Relaxed surfaces of MnB3 (C2/m)

Miller indices refer to the conventional cell with roughly a = 5.4 Å, b = 3.0 Å, c = 7.6 Å, beta = 93.7°. A slab's termination, or an adsorbate's site, needn't be the most stable one. Unless it was free, the lattice is the bulk crystal's, which may come from another functional.

A (112) slab (60 B and 20 Mn atoms), relaxed in r2SCAN:
80
Lattice="3.0655 0 0 -1.2431 18.7029 0 0 0 24.0677" pbc="T T F"
B 2.178 5.748 7.325
B 1.557 15.1 7.325
B 0.706 1.917 7.495
B 0.084 11.268 7.495
Mn 2.203 3.499 7.622
Mn 1.581 12.85 7.622
B 0.644 5.253 7.693
B 0.023 14.604 7.693
B 1.557 7.314 7.819
B 0.936 16.665 7.819
B 2.243 1.332 7.904
B 1.621 10.684 7.904
Mn 0.106 9.045 8.046
Mn -0.516 18.396 8.046
B -0.003 6.865 8.353
B -0.624 16.216 8.353
B 0.757 4.284 9.243
B 0.136 13.635 9.243
B 2.292 0.401 9.524
B 1.671 9.753 9.524
Mn 0.714 2.043 9.73
Mn 0.093 11.394 9.73
B 0.098 5.807 9.922
B -0.523 15.158 9.922
B 2.259 3.836 9.957
B 1.638 13.187 9.957
Mn 1.766 7.562 10.132
Mn 1.145 16.913 10.132
B 0.158 9.256 10.258
B -0.464 18.608 10.258
B 1.603 5.368 10.569
B 0.981 14.72 10.569
B 2.414 2.785 11.373
B 1.792 12.136 11.373
B 0.216 8.247 11.676
B -0.406 17.598 11.677
Mn 2.31 0.567 11.809
Mn 1.688 9.919 11.809
B 1.752 4.301 11.989
B 1.131 13.653 11.989
B 0.845 2.341 12.078
B 0.223 11.693 12.078
Mn 0.287 6.075 12.259
Mn -0.335 15.427 12.259
B 1.759 7.747 12.391
B 1.138 17.099 12.391
B 0.183 3.858 12.695
B -0.439 13.209 12.695
B 0.994 1.274 13.498
B 0.372 10.626 13.498
B 1.818 6.738 13.81
B 1.196 16.089 13.81
Mn 0.209 8.432 13.936
Mn -0.412 17.784 13.936
B 2.499 0.836 14.146
B 0.338 2.806 14.11
B 1.877 10.187 14.146
B -0.284 12.158 14.11
Mn 1.883 4.6 14.338
Mn 1.261 13.951 14.338
B 0.305 6.241 14.543
B -0.317 15.593 14.543
B 1.84 2.359 14.824
B 1.218 11.71 14.824
B 1.978 9.129 15.714
B 1.357 18.481 15.714
Mn 1.869 6.949 16.022
Mn 1.248 16.301 16.022
B 0.354 5.31 16.163
B 0.418 8.68 16.249
B -0.267 14.661 16.163
B -0.203 18.032 16.249
B 1.953 1.39 16.374
Mn 0.394 3.143 16.446
B 1.331 10.741 16.374
Mn -0.228 12.495 16.446
B 1.891 4.725 16.572
B 1.27 14.077 16.572
B 0.418 0.894 16.742
B -0.203 10.245 16.742

A (11-2) slab (60 B and 20 Mn atoms), relaxed in r2SCAN with the first 32 atoms held:
80
Lattice="3.0655 0 0 -0.4686 18.1697 0 0 0 24.8178" pbc="T T F"
B 1.215 0.6 10.491
Mn 2.302 7.86 10.528
B 0.981 9.685 10.491
Mn 2.068 16.945 10.528
B 0.756 6.197 10.59
B 0.522 15.282 10.59
B 2.709 1.103 11.15
B 2.475 10.188 11.15
B 2.179 3.147 11.492
B 1.945 12.232 11.492
Mn 2.352 5.474 12.114
B 0.833 7.138 12.051
Mn 2.118 14.559 12.114
B 0.599 16.222 12.051
B 0.608 3.65 12.151
B 0.374 12.735 12.151
Mn 1.101 0.192 12.704
B 2.845 2.016 12.667
Mn 0.866 9.277 12.704
B 2.61 11.101 12.667
B 2.386 7.613 12.766
B 2.151 16.698 12.766
B 1.274 2.519 13.326
B 1.039 11.604 13.326
B 0.743 4.563 13.668
B 0.509 13.648 13.668
B 2.462 8.554 14.227
B 2.228 17.639 14.227
B 2.238 5.066 14.327
Mn 0.916 6.891 14.29
B 2.003 14.151 14.327
Mn 0.682 15.976 14.29
B 1.927 0.443 7.413
B 1.693 9.528 7.413
B 0.407 0.86 7.705
B 0.172 9.944 7.705
Mn 2.212 2.728 7.834
B 0.714 4.291 7.75
Mn 1.977 11.813 7.834
B 0.48 13.375 7.75
B 2.254 4.872 8.188
B 2.02 13.956 8.188
B 2.403 8.263 8.285
B 2.169 17.348 8.285
Mn 0.763 6.507 8.398
Mn 0.529 15.592 8.398
B 0.869 8.761 8.93
B 0.635 17.846 8.93
B 0.544 1.795 9.313
B 0.31 10.879 9.313
B 2.289 5.718 9.84
B 2.055 14.803 9.84
B 2.051 2.24 9.993
Mn 0.761 4.093 9.981
B 1.817 11.325 9.993
Mn 0.527 13.178 9.981
Mn 2.692 1.573 14.837
B 1.402 3.426 14.825
Mn 2.457 10.658 14.837
B 1.168 12.511 14.825
B 0.929 9.033 14.978
B 0.695 18.118 14.978
B 2.909 3.871 15.505
B 2.675 12.956 15.505
B 2.35 5.99 15.887
B 2.116 15.075 15.887
Mn 2.455 8.244 16.42
Mn 2.221 17.329 16.42
B 0.815 6.488 16.533
B 0.581 15.573 16.533
B 1.198 0.794 16.63
B 0.964 9.88 16.629
Mn 1.241 2.938 16.984
Mn 1.007 12.023 16.984
B 2.739 1.375 17.068
B -0.02 4.807 17.113
B 2.504 10.461 17.068
B -0.253 13.892 17.113
B 1.525 5.223 17.405
B 1.292 14.308 17.405

A (101) slab (60 B and 20 Mn atoms), relaxed in r2SCAN:
80
Lattice="2.9671 0 0 0 19.2084 0 0 0 23.8869" pbc="T T F"
B 0 1.251 7.352
B 1.484 5.359 7.446
B 0 10.855 7.352
B 1.484 14.963 7.446
B 0 9.149 7.498
B 0 18.753 7.498
Mn 0 3.772 7.557
Mn 0 13.377 7.557
B 1.484 2.071 7.782
B 1.484 11.675 7.782
B 0 5.981 7.895
Mn 1.484 7.655 7.946
B 0 15.585 7.895
Mn 1.484 17.259 7.946
B 1.484 0.324 8.003
B 1.484 9.928 8.003
B 1.484 3.022 9.24
B 1.484 12.626 9.24
B 0 6.987 9.457
B 0 16.592 9.457
B 1.484 1.291 9.607
B 1.484 10.895 9.607
Mn 1.484 5.338 9.674
Mn 1.484 14.943 9.674
Mn 0 9.261 9.935
Mn 0 18.866 9.935
B 0 3.641 9.99
B 0 13.245 9.99
B 1.484 7.557 10.175
B 1.484 17.161 10.175
B 0 1.898 10.368
B 0 11.503 10.368
B 0 4.63 11.394
B 0 14.234 11.394
B 1.484 8.62 11.581
B 1.484 18.224 11.581
Mn 0 6.936 11.736
Mn 0 16.54 11.736
B 0 2.898 11.758
B 0 12.502 11.758
B 1.484 5.278 12.128
B 1.484 14.883 12.128
Mn 1.484 1.24 12.151
Mn 1.484 10.844 12.151
B 0 9.16 12.306
B 0 18.764 12.306
B 1.484 3.546 12.493
B 1.484 13.15 12.493
B 1.484 6.277 13.519
B 1.484 15.882 13.519
B 0 0.619 13.712
B 0 10.223 13.712
B 1.484 4.535 13.896
B 1.484 14.139 13.896
Mn 1.484 8.519 13.952
Mn 1.484 18.123 13.952
Mn 0 2.837 14.213
Mn 0 12.442 14.213
B 0 6.885 14.28
B 0 16.489 14.28
B 1.484 1.188 14.43
B 1.484 10.793 14.43
B 0 5.154 14.647
B 0 14.758 14.647
Mn 0 0.521 15.941
B 0 7.852 15.883
Mn 0 10.125 15.941
B 0 17.456 15.883
B 1.484 2.195 15.992
B 1.484 11.799 15.992
B 0 6.105 16.105
B 0 15.709 16.105
Mn 1.484 4.403 16.33
Mn 1.484 14.008 16.33
B 0 2.817 16.441
B 1.484 8.631 16.389
B 0 12.421 16.441
B 1.484 18.235 16.389
B 1.484 6.925 16.535
B 1.484 16.529 16.535

A (001) slab (12 B and 4 Mn atoms, net moment 0.8 μB), relaxed in r2SCAN:
16
Lattice="2.9671 0 0 -1.4835 2.6826 0 0 0 27.9812" pbc="T T F"
B 0 1.101 7.171
B 1.484 2.027 7.168
Mn 1.484 0.222 8.716
B 0 1.108 10.139
B 1.484 2.015 10.137
Mn 1.484 0.198 11.62
B 0 1.232 13.222
B 1.484 2.206 13.167
B 0 0.476 14.814
B 1.484 1.451 14.759
Mn 0 2.484 16.361
B 0 0.668 17.844
B 1.484 1.574 17.842
Mn 0 2.46 19.266
B 0 0.655 20.813
B 1.484 1.581 20.81

A (10-1) slab (60 B and 20 Mn atoms), relaxed in r2SCAN:
80
Lattice="2.9671 0 0 0 18.0827 0 0 0 25.6677" pbc="T T F"
B 0 1.639 7.588
B 0 10.681 7.588
B 1.484 0.986 7.723
B 1.484 10.027 7.723
B 1.484 6.847 8.101
Mn 0 8.419 8.129
B 1.484 15.888 8.101
Mn 0 17.461 8.129
B 0 3.07 8.586
B 0 6.288 8.594
B 0 12.111 8.586
B 0 15.329 8.594
Mn 1.484 4.659 8.838
Mn 1.484 13.7 8.838
B 1.484 2.406 9.28
B 1.484 11.447 9.28
B 1.484 0.377 9.382
B 1.484 9.418 9.382
B 0 5.475 10.246
B 0 14.516 10.246
Mn 1.484 7.089 10.347
B 0 8.992 10.251
Mn 1.484 16.131 10.347
B 0 18.033 10.251
B 1.484 1.444 10.787
B 1.484 10.486 10.787
Mn 0 3.286 10.895
Mn 0 12.328 10.895
B 1.484 4.987 11.013
B 1.484 14.029 11.013
B 0 0.953 11.678
B 0 8.067 11.678
B 0 9.995 11.678
B 0 17.109 11.678
B 1.484 4.038 12.461
B 1.484 7.587 12.532
B 1.484 13.079 12.461
B 1.484 16.628 12.532
Mn 0 5.704 12.574
Mn 0 14.745 12.574
B 0 0.008 13.136
Mn 1.484 1.891 13.093
B 0 9.049 13.136
Mn 1.484 10.932 13.093
B 0 3.557 13.206
B 0 12.598 13.206
B 1.484 6.641 13.989
B 1.484 8.569 13.99
B 1.484 15.683 13.989
B 1.484 17.61 13.99
B 0 2.607 14.654
B 0 11.649 14.654
Mn 1.484 4.308 14.773
Mn 1.484 13.349 14.773
B 0 6.15 14.881
B 0 15.192 14.881
Mn 0 0.505 15.321
Mn 0 9.547 15.321
B 1.484 2.12 15.421
B 1.484 7.644 15.417
B 1.484 11.161 15.421
B 1.484 16.685 15.417
B 0 7.218 16.286
B 0 16.259 16.286
B 0 5.189 16.388
B 0 14.23 16.388
Mn 0 2.936 16.83
Mn 0 11.977 16.83
B 1.484 1.307 17.074
B 1.484 4.525 17.082
B 1.484 10.348 17.074
B 1.484 13.566 17.082
Mn 1.484 8.217 17.539
Mn 1.484 17.258 17.539
B 0 0.748 17.567
B 0 9.789 17.567
B 0 6.609 17.944
B 0 15.65 17.944
B 1.484 5.955 18.08
B 1.484 14.997 18.08

A (22-3) slab (60 B and 20 Mn atoms, net moment 0.9 μB), relaxed in r2SCAN with the first 32 atoms held:
80
Lattice="3.0655 0 0 0.9674 16.8938 0 0 0 26.803" pbc="T T F"
B 1.039 10.829 11.218
B 2.151 15.952 11.319
B 2.238 4.217 11.369
Mn 2.73 0.716 11.472
Mn 0.916 6.031 11.567
B 1.409 2.53 11.67
B 2.462 7.688 11.719
B 3.575 12.812 11.821
B 2.903 2.944 12.388
B 0.95 8.068 12.49
B 2.003 13.226 12.539
Mn 2.496 9.725 12.642
Mn 3.747 15.04 12.737
B 1.174 11.539 12.84
B 2.228 16.697 12.889
B 2.373 4.927 12.991
B 2.669 11.953 13.558
B 2.814 0.183 13.66
B 0.802 5.341 13.709
Mn 1.294 1.841 13.812
Mn 2.546 7.155 13.907
B 3.038 3.655 14.011
B 1.026 8.813 14.06
B 2.139 13.936 14.161
B 1.467 4.069 14.729
B 2.579 9.192 14.83
B 3.633 14.35 14.879
Mn 1.06 10.85 14.982
Mn 2.311 16.164 15.078
B 2.89 0.928 15.23
B 2.804 12.664 15.181
B 0.937 6.051 15.331
B 3.297 10.717 7.394
B 1.766 11.035 7.707
Mn 3.603 12.882 8.138
B 0.966 9.512 8.292
B 2.109 14.445 8.263
B 2.111 2.753 8.582
B 3.649 14.964 8.767
B 0.592 3.131 8.928
B 2.49 9.744 8.872
Mn 2.158 16.545 9.195
B 2.824 1.397 9.296
Mn 2.384 4.959 9.284
B 0.875 6.503 9.419
B 1.952 11.781 9.48
B 1.29 1.816 10.001
B 2.414 6.983 10.01
B 3.462 12.123 10.21
Mn 0.897 8.571 10.254
Mn 2.151 13.945 10.447
B 2.602 10.443 10.491
B 3.684 15.57 10.52
B 0.732 3.845 10.645
B 1.245 13.058 15.867
B 1.356 1.305 16.039
Mn 2.887 2.937 16.106
B 2.444 6.449 16.09
B 1.595 4.768 16.337
Mn 1.095 8.254 16.253
B 2.62 9.935 16.394
B 3.769 15.097 16.559
B 3.102 5.103 17.081
B 1.092 10.308 17.195
Mn 2.603 11.943 17.248
B 2.228 15.487 17.286
Mn 2.88 0.345 17.367
B 1.408 13.817 17.501
B 2.538 7.175 17.738
B 1.391 1.932 17.782
B 2.918 14.122 18.171
B 2.931 2.448 18.296
Mn 1.432 4.005 18.423
B 1.003 7.586 18.44
Mn 2.632 9.342 18.529
B 3.234 5.839 18.797
B 1.152 10.939 18.92
B 1.713 6.218 19.141
B 2.696 11.472 19.429
Mn 1.222 13.039 19.538

A (20-1) slab (60 B and 20 Mn atoms, net moment 0.3 μB), relaxed in r2SCAN:
80
Lattice="2.9671 0 0 0 15.8469 0 0 0 28.8986" pbc="T T F"
Mn 0 5.552 7.403
B 1.484 4.042 7.83
B 1.484 6.888 8.164
B 0 3.649 8.475
B 0 14.865 8.746
B 0 6.982 9.105
B 1.484 14.288 9.062
Mn 1.484 2.212 9.177
B 0 0.645 9.344
B 1.484 8.048 9.411
Mn 1.484 4.966 9.886
Mn 0 12.861 9.867
B 1.484 0.195 10.198
B 1.484 11.356 10.228
B 0 3.373 10.285
B 0 8.149 10.354
B 0 6.266 10.831
B 1.484 14.142 10.824
B 0 10.975 10.887
B 1.484 3.112 11.154
Mn 1.484 9.434 11.325
Mn 0 1.463 11.532
B 1.484 6.017 11.775
B 0 13.95 11.777
B 1.484 15.526 11.908
B 0 7.598 11.971
Mn 0 4.209 12.397
Mn 1.484 12.126 12.352
B 0 10.522 12.653
B 1.484 2.609 12.822
B 1.484 7.359 12.906
B 0 15.296 12.894
B 1.484 5.521 13.403
B 0 13.431 13.397
B 1.484 10.272 13.521
B 0 2.352 13.68
Mn 0 8.676 13.939
Mn 1.484 0.73 14.043
B 0 5.299 14.359
B 1.484 13.215 14.351
B 1.484 6.835 14.54
B 0 14.765 14.548
Mn 0 11.404 14.856
Mn 1.484 3.457 14.96
B 1.484 9.781 15.218
B 0 1.862 15.377
B 0 6.613 15.496
B 1.484 14.549 15.502
B 0 4.775 15.993
B 1.484 12.685 16.004
B 0 9.525 16.077
B 1.484 1.612 16.246
Mn 0 0.008 16.546
Mn 1.484 7.924 16.501
B 1.484 4.536 16.927
B 0 12.454 16.991
B 0 6.116 17.124
B 1.484 14.031 17.121
Mn 1.484 10.67 17.367
Mn 0 2.699 17.573
B 0 9.021 17.744
B 1.484 1.159 18.012
B 1.484 5.868 18.067
B 0 13.839 18.074
B 1.484 3.984 18.544
B 1.484 8.76 18.614
B 0 0.777 18.671
B 0 11.938 18.701
Mn 0 7.168 19.013
Mn 1.484 15.119 19.031
B 0 4.086 19.488
B 1.484 11.488 19.555
Mn 0 9.921 19.722
B 1.484 5.152 19.794
B 0 13.693 19.836
B 1.484 13.115 20.152
B 1.484 8.484 20.423
B 0 5.246 20.734
B 0 8.092 21.069
Mn 1.484 6.581 21.496
